Relaxed point defects in VAgRb2Te2Se2 (Fdd2)

Each is one defect in a periodic cell, named by the atoms that it adds and removes. Nearby atoms may have rearranged, and its site needn't be the most stable one. Unless it was free, the lattice is the bulk crystal's, which may come from another functional.

One Ag vacancy (Ag7Rb16Se16Te16V8), relaxed in r2SCAN+rVV10:
63
Lattice="0 0 -12.1465 -13.6999 0 0 20.5499 12.9032 0" pbc="T T T"
Rb 7.074 4.59 -11.84
Rb -0.224 8.314 -11.84
Se 1.829 5.372 -11.741
Se 5.021 7.531 -11.741
Te 1.123 1.621 -10.874
Te 5.727 11.282 -10.874
Se -8.378 1.176 -10.557
Se 15.228 11.728 -10.557
Rb -3.079 1.577 -10.544
V 3.425 6.452 -10.518
Ag 10.275 6.452 -10.543
Rb 9.929 11.326 -10.544
V -6.85 0 -9.328
Te 4.612 4.678 -9.151
Te 2.238 8.225 -9.151
Se 8.627 5.459 -8.766
Se -1.777 7.444 -8.766
Rb 0.242 4.514 -8.745
Rb 6.608 8.39 -8.745
Te -5.613 1.745 -7.963
Te 12.463 11.159 -7.963
Se -1.437 1.115 -7.579
Rb -10.088 1.598 -7.581
Rb 16.938 11.305 -7.581
Se 8.287 11.789 -7.579
V 10.275 6.452 -7.541
Ag 3.425 6.452 -7.45
Ag -6.85 0 -6.257
V 0 0 -6.281
Te -2.324 4.625 -6.179
Te 9.174 8.279 -6.179
Rb 7.069 4.586 -5.761
Rb -0.219 8.318 -5.761
Se 1.812 5.403 -5.67
Se 5.037 7.5 -5.67
Te 1.247 1.757 -4.898
Te 5.603 11.146 -4.898
Rb -3.176 1.562 -4.576
Rb 10.026 11.341 -4.576
Se -8.364 1.198 -4.476
Ag 10.275 6.452 -4.476
Se 15.214 11.706 -4.476
V 3.425 6.452 -4.444
V -6.85 0 -3.247
Ag 0 0 -3.219
Te 4.592 4.666 -3.079
Te 2.258 8.238 -3.079
Rb 0.229 4.518 -2.672
Se 8.631 5.455 -2.693
Se -1.781 7.448 -2.693
Rb 6.621 8.385 -2.672
Te -5.598 1.736 -1.886
Te 12.448 11.167 -1.886
Se -1.54 1.189 -1.468
Rb -10.114 1.629 -1.451
V 10.275 6.452 -1.466
Rb 16.964 11.275 -1.451
Se 8.39 11.715 -1.468
Ag 3.425 6.452 -1.374
Ag -6.85 0 -0.19
V 0 0 -0.235
Te -2.323 4.629 -0.1
Te 9.173 8.274 -0.1
